Relaxed structures from a DFT study of the reaction O-H* + SiH3(NSi2H6) → O-SiH3* + disilazane (first ligand exchange) on hydroxylated α-Al2O3(0001), with 15.3 bridging OH per nm²

They can include metastable forms and reference structures, such as a clean host or a free molecule. Learned potentials proposed many of the starting structures, and made any amorphous part.

A slab (Al49H23O84Si), relaxed in r2SCAN+rVV10 with the first 35 atoms held:
157
Lattice="12.5758 0 0 -6.2879 10.891 0 0 0 25" pbc="T T F"
Al 0.001 0 6
Al 8.085 1.556 6
Al 3.594 3.112 6
Al -0.897 4.668 6
Al 7.187 6.224 6
Al 2.696 7.78 6
Al -1.796 9.335 6
O 11.002 0.59 6.137
O 1.299 1.069 6.137
O 3.871 1.453 6.137
O 6.511 2.146 6.137
O 9.383 2.625 6.137
O -0.621 3.009 6.137
O 2.019 3.702 6.137
O 4.892 4.181 6.137
O 7.464 4.565 6.137
O -2.472 5.258 6.137
O 0.401 5.737 6.137
O 2.972 6.121 6.137
O 5.612 6.814 6.137
O -4.091 7.293 6.137
O -1.519 7.677 6.137
O 1.121 8.369 6.137
O 3.994 8.848 6.137
O 6.565 9.233 6.137
O -3.37 9.925 6.137
O -0.498 10.404 6.137
O 2.074 10.789 6.137
Al 5.391 1.038 7.002
Al 0.899 2.594 7.002
Al 8.984 4.149 7.002
Al 4.492 5.705 7.002
Al 0.001 7.261 7.002
Al -4.491 8.817 7.002
Al 3.594 10.373 7.002
Al 2.696 0.519 7.28
Al 10.78 2.075 7.281
Al 6.288 3.63 7.28
Al 1.797 5.187 7.282
Al -2.693 6.742 7.28
Al 5.389 8.3 7.281
Al 0.9 9.855 7.28
O 4.278 0.063 8.279
O 6.789 0.56 8.278
O 9.597 0.936 8.278
O -0.214 1.622 8.279
O 2.298 2.114 8.275
O 5.106 2.489 8.279
O 7.867 3.179 8.283
O 10.38 3.671 8.277
O 0.616 4.046 8.279
O 3.377 4.734 8.283
O 5.889 5.226 8.279
O 8.697 5.6 8.279
O -1.111 6.287 8.282
O 1.403 6.781 8.281
O 4.204 7.154 8.285
O 6.969 7.846 8.278
O -3.091 8.337 8.275
O -0.28 8.71 8.278
O 2.477 9.403 8.279
O 4.992 9.896 8.276
O -4.773 10.269 8.277
Al 3.592 3.11 9.146
Al 7.183 6.225 9.145
Al -1.791 9.33 9.147
Al 0.002 0.001 9.154
Al 8.087 1.555 9.153
Al -0.897 4.663 9.151
Al 2.694 7.787 9.155
Al 5.391 1.032 9.61
Al 0.894 2.593 9.611
Al 8.978 4.152 9.611
Al 4.486 5.708 9.613
Al 0.007 7.257 9.614
Al -4.492 8.821 9.606
Al 3.594 10.379 9.614
O 8.362 0.125 10.464
O 11.188 0.488 10.463
O 1.116 0.965 10.466
O 3.868 1.665 10.46
O 6.692 2.034 10.467
O 9.191 2.526 10.47
O -0.627 3.236 10.457
O 2.205 3.581 10.465
O 4.701 4.075 10.47
O 7.454 4.793 10.471
O -2.289 5.147 10.465
O 0.224 5.636 10.48
O 2.967 6.328 10.493
O 5.795 6.707 10.467
O 8.303 7.187 10.453
O -1.517 7.895 10.459
O 1.315 8.247 10.47
O 3.806 8.743 10.456
O 6.569 9.466 10.453
O -3.18 9.807 10.462
O -0.676 10.293 10.464
Al 2.697 0.499 11.387
Al 10.778 2.08 11.39
Al 6.281 3.631 11.376
Al 1.805 5.169 11.411
Al -2.697 6.739 11.38
Al 5.401 8.332 11.388
Al 0.916 9.845 11.384
Al -0.016 0.035 11.732
Al 8.057 1.584 11.729
Al 3.562 3.088 11.711
Al -0.915 4.692 11.72
Al 7.173 6.263 11.707
Al 2.714 7.778 11.729
Al -1.809 9.349 11.715
O 6.941 0.437 12.613
H 4.834 0.583 12.644
O 9.598 1.121 12.571
O -0.421 1.559 12.625
O 2.44 1.972 12.604
H 0.328 2.178 12.641
O 5.117 2.661 12.556
O 7.639 3.121 12.623
O -2.045 3.57 12.607
H 8.396 3.732 12.65
O 0.626 4.211 12.552
O 3.16 4.589 12.645
O 5.988 5.169 12.62
O 8.695 5.766 12.567
O -1.321 6.218 12.621
H -0.615 6.884 12.599
O 4.26 7.458 12.607
O 6.787 7.784 12.601
O -2.938 8.22 12.601
H 7.534 8.403 12.637
O -0.268 8.862 12.558
O 2.279 9.305 12.617
O 5.125 9.817 12.574
O -4.763 10.424 12.559
O -2.21 10.865 12.624
H 3.983 5.09 12.667
O 1.624 6.667 12.702
H 3.047 9.899 12.663
H 4.672 6.657 12.936
H 7.332 0.15 13.442
H 2.812 1.702 13.447
H -1.668 3.291 13.444
H -2.561 7.943 13.439
H 5.355 9.452 13.431
H 9.779 1.347 13.482
H 5.299 2.846 13.476
H 0.795 4.405 13.477
H 6.374 4.876 13.451
H 8.854 6.042 13.47
H -0.108 9.099 13.472
H -4.597 10.645 13.474
Si 1.638 6.687 14.332
H 1.041 5.43 14.874
H 2.987 6.818 14.928
H 0.789 7.784 14.869

A slab (Al49H23O84Si), relaxed in r2SCAN+rVV10 with the first 35 atoms held:
157
Lattice="12.5758 0 0 -6.2879 10.891 0 0 0 25" pbc="T T F"
Al 0.001 0 6
Al 8.085 1.556 6
Al 3.594 3.112 6
Al -0.897 4.668 6
Al 7.187 6.224 6
Al 2.696 7.78 6
Al -1.796 9.335 6
O 11.002 0.59 6.137
O 1.299 1.069 6.137
O 3.871 1.453 6.137
O 6.511 2.146 6.137
O 9.383 2.625 6.137
O -0.621 3.009 6.137
O 2.019 3.702 6.137
O 4.892 4.181 6.137
O 7.464 4.565 6.137
O -2.472 5.258 6.137
O 0.401 5.737 6.137
O 2.972 6.121 6.137
O 5.612 6.814 6.137
O -4.091 7.293 6.137
O -1.519 7.677 6.137
O 1.121 8.369 6.137
O 3.994 8.848 6.137
O 6.565 9.233 6.137
O -3.37 9.925 6.137
O -0.498 10.404 6.137
O 2.074 10.788 6.137
Al 5.39 1.038 7.002
Al 0.899 2.594 7.002
Al 8.984 4.149 7.002
Al 4.492 5.705 7.002
Al 0.001 7.261 7.002
Al -4.49 8.817 7.002
Al 3.594 10.373 7.002
Al 2.695 0.519 7.28
Al 10.78 2.075 7.281
Al 6.289 3.631 7.281
Al 1.797 5.187 7.282
Al -2.694 6.742 7.281
Al 5.391 8.299 7.281
Al 0.899 9.855 7.28
O 4.276 0.065 8.279
O 6.789 0.559 8.278
O 9.598 0.933 8.279
O -0.215 1.622 8.28
O 2.298 2.116 8.277
O 5.107 2.489 8.278
O 7.869 3.177 8.281
O 10.382 3.671 8.277
O 0.616 4.047 8.28
O 3.376 4.735 8.283
O 5.89 5.226 8.276
O 8.699 5.6 8.278
O -1.112 6.288 8.283
O 1.4 6.783 8.28
O 4.205 7.154 8.283
O 6.97 7.845 8.279
O -3.092 8.338 8.277
O -0.282 8.711 8.279
O 2.478 9.402 8.279
O 4.992 9.895 8.278
O -4.774 10.268 8.278
Al 7.186 6.222 9.15
Al 2.693 7.782 9.148
Al -1.794 9.333 9.148
Al 0.002 0.001 9.151
Al 8.086 1.555 9.152
Al 3.595 3.11 9.15
Al -0.897 4.664 9.152
Al 5.389 1.037 9.611
Al 0.897 2.596 9.612
Al 8.981 4.15 9.611
Al 4.486 5.705 9.615
Al 0 7.261 9.613
Al -4.494 8.819 9.609
Al 3.593 10.375 9.611
O 8.362 0.119 10.466
O 11.187 0.48 10.467
O 1.113 0.966 10.465
O 3.871 1.674 10.463
O 6.696 2.031 10.468
O 9.198 2.52 10.466
O -0.624 3.235 10.458
O 2.207 3.588 10.465
O 4.708 4.075 10.464
O 7.463 4.788 10.463
O -2.287 5.146 10.466
O 0.222 5.639 10.48
O 2.958 6.341 10.481
O 5.799 6.701 10.461
O 8.297 7.188 10.462
O -1.522 7.899 10.461
O 1.307 8.258 10.47
O 3.808 8.742 10.46
O 6.565 9.458 10.461
O -3.187 9.814 10.465
O -0.683 10.298 10.464
Al 2.695 0.518 11.387
Al 10.782 2.077 11.387
Al 6.292 3.628 11.388
Al 1.804 5.174 11.406
Al -2.703 6.74 11.381
Al 5.399 8.3 11.384
Al 0.902 9.851 11.386
Al 12.554 0.022 11.723
Al 8.065 1.574 11.724
Al 3.578 3.126 11.719
Al -0.917 4.694 11.722
Al 7.161 6.243 11.721
Al 2.689 7.795 11.712
Al -1.822 9.357 11.716
O 0.626 4.216 12.55
O 4.237 7.322 12.535
O 6.942 0.435 12.609
H 4.82 0.601 12.65
O 9.607 1.103 12.57
O -0.421 1.546 12.625
O 2.447 2 12.607
H 0.336 2.156 12.64
O 5.116 2.651 12.567
O 7.663 3.096 12.628
O -2.04 3.563 12.611
O 3.175 4.644 12.623
O 6.039 5.11 12.609
O 8.704 5.766 12.565
O -1.324 6.221 12.622
H -0.618 6.887 12.594
O 6.769 7.767 12.623
O -2.947 8.225 12.603
H 7.525 8.378 12.647
O -0.28 8.873 12.561
O 2.274 9.305 12.633
O 5.137 9.782 12.602
O -4.768 10.436 12.565
O -2.219 10.875 12.626
H 8.415 3.711 12.651
H 3.92 5.267 12.653
O 1.593 6.688 12.693
H 3.03 9.917 12.67
H 7.325 0.157 13.444
H 2.832 1.72 13.44
H -1.648 3.279 13.44
H 6.43 4.829 13.439
H -2.568 7.948 13.44
H 5.505 9.492 13.44
H 9.772 1.363 13.476
H 5.277 2.913 13.473
H 0.819 4.384 13.475
H 8.872 6.021 13.471
H 4.401 7.487 13.462
H -0.135 9.128 13.472
H -4.601 10.685 13.474
Si 1.592 6.712 14.318
H 1.158 5.404 14.886
H 2.925 7.005 14.91
H 0.644 7.721 14.861

A slab (Al49H23O84Si), relaxed in r2SCAN+rVV10 with the first 35 atoms held:
157
Lattice="12.5758 0 0 -6.2879 10.891 0 0 0 25" pbc="T T F"
Al 0.001 0 6
Al 8.085 1.556 6
Al 3.594 3.112 6
Al -0.897 4.668 6
Al 7.187 6.224 6
Al 2.696 7.78 6
Al -1.796 9.335 6
O 11.002 0.59 6.137
O 1.299 1.069 6.137
O 3.871 1.453 6.137
O 6.511 2.146 6.137
O 9.383 2.625 6.137
O -0.621 3.009 6.137
O 2.019 3.702 6.137
O 4.892 4.181 6.137
O 7.464 4.565 6.137
O -2.472 5.258 6.137
O 0.401 5.737 6.137
O 2.972 6.121 6.137
O 5.612 6.814 6.137
O -4.091 7.293 6.137
O -1.519 7.677 6.137
O 1.121 8.369 6.137
O 3.994 8.848 6.137
O 6.565 9.233 6.137
O -3.37 9.925 6.137
O -0.498 10.404 6.137
O 2.074 10.789 6.137
Al 5.391 1.038 7.002
Al 0.899 2.594 7.002
Al 8.984 4.149 7.002
Al 4.492 5.705 7.002
Al 0.001 7.261 7.002
Al -4.491 8.817 7.002
Al 3.594 10.373 7.002
Al 2.695 0.518 7.281
Al 10.78 2.074 7.281
Al 6.29 3.631 7.28
Al 1.797 5.187 7.281
Al -2.694 6.743 7.279
Al 5.389 8.299 7.282
Al 0.9 9.854 7.28
O 4.277 0.067 8.28
O 6.789 0.56 8.277
O 9.598 0.934 8.278
O -0.215 1.622 8.282
O 2.297 2.119 8.285
O 5.108 2.49 8.28
O 7.869 3.177 8.279
O 10.383 3.671 8.277
O 0.618 4.044 8.283
O 3.375 4.729 8.284
O 5.887 5.223 8.28
O 8.698 5.6 8.275
O -1.114 6.289 8.278
O 1.4 6.78 8.278
O 4.204 7.151 8.282
O 6.969 7.845 8.277
O -3.091 8.339 8.275
O -0.283 8.712 8.276
O 2.478 9.402 8.276
O 4.993 9.895 8.276
O -4.774 10.27 8.279
Al 3.598 3.109 9.147
Al -0.897 4.667 9.146
Al 7.184 6.223 9.145
Al -1.794 9.334 9.147
Al 8.088 1.554 9.151
Al 2.693 7.782 9.154
Al -6.288 10.89 9.157
Al 5.393 1.037 9.611
Al 0.896 2.593 9.617
Al 8.979 4.149 9.607
Al 4.485 5.706 9.617
Al 0.003 7.262 9.609
Al -4.495 8.82 9.609
Al 3.593 10.372 9.612
O 8.361 0.123 10.461
O 11.186 0.479 10.468
O 1.112 0.966 10.47
O 3.866 1.674 10.458
O 6.696 2.038 10.466
O 9.196 2.522 10.465
O -0.624 3.232 10.466
O 2.201 3.596 10.501
O 4.695 4.074 10.482
O 7.463 4.791 10.46
O -2.292 5.146 10.46
O 0.207 5.628 10.462
O 2.961 6.317 10.479
O 5.799 6.702 10.463
O 8.308 7.188 10.452
O -1.515 7.9 10.46
O 1.312 8.254 10.457
O 3.806 8.738 10.454
O 6.564 9.46 10.46
O -3.182 9.811 10.462
O -0.678 10.299 10.465
Al 2.693 0.508 11.383
Al 10.778 2.068 11.389
Al 6.294 3.645 11.388
Al 1.772 5.185 11.399
Al -2.69 6.745 11.38
Al 5.393 8.304 11.403
Al 0.914 9.842 11.382
Al 12.551 0.013 11.738
Al 8.061 1.58 11.721
Al 3.582 3.109 11.712
Al -0.941 4.684 11.71
Al 7.187 6.261 11.709
Al 2.711 7.786 11.728
Al -1.81 9.352 11.715
O 6.943 0.441 12.618
H 4.839 0.582 12.627
O 9.599 1.105 12.567
O -0.427 1.54 12.632
O 2.457 1.983 12.61
O 5.128 2.667 12.553
O 7.652 3.105 12.628
O 10.519 3.555 12.607
O 0.586 4.231 12.599
O 6.032 5.151 12.586
O 8.715 5.767 12.561
O -1.32 6.213 12.619
H 4.52 6.453 12.65
O 1.54 6.673 12.571
H -0.576 6.839 12.613
O 4.241 7.378 12.601
O 6.792 7.777 12.603
O -2.938 8.224 12.601
H 7.536 8.401 12.628
O -0.272 8.877 12.571
O 2.279 9.31 12.614
O 5.118 9.781 12.585
O -4.763 10.43 12.561
O -2.212 10.872 12.623
H 0.326 2.153 12.665
H 8.407 3.717 12.663
O 3.168 4.604 12.703
H 3.044 9.909 12.653
H 7.366 0.146 13.428
H 2.841 1.675 13.434
H -1.66 3.272 13.434
H -2.552 7.942 13.434
H 5.36 9.417 13.44
H 9.774 1.348 13.475
H 5.409 2.679 13.466
H 0.636 4.59 13.487
H 6.361 4.901 13.452
H 8.869 6.035 13.466
H 1.676 6.584 13.515
H -0.124 9.174 13.468
H -4.598 10.639 13.48
Si 3.291 4.656 14.317
H 4.408 5.496 14.806
H 3.458 3.299 14.91
H 2.039 5.219 14.918

A molecule (H7NSi2), relaxed in r2SCAN+rVV10:
10
H7NSi2
H 0.048 -0.337 -1.633
Si 0.669 -1.337 0.418
N 0.027 -0.142 -0.643
Si -0.67 1.371 -0.194
H 0.543 -0.782 1.787
H -0.075 -2.621 0.343
H 2.096 -1.632 0.133
H 0.287 2.203 0.578
H -1.046 2.082 -1.44
H -1.879 1.196 0.651
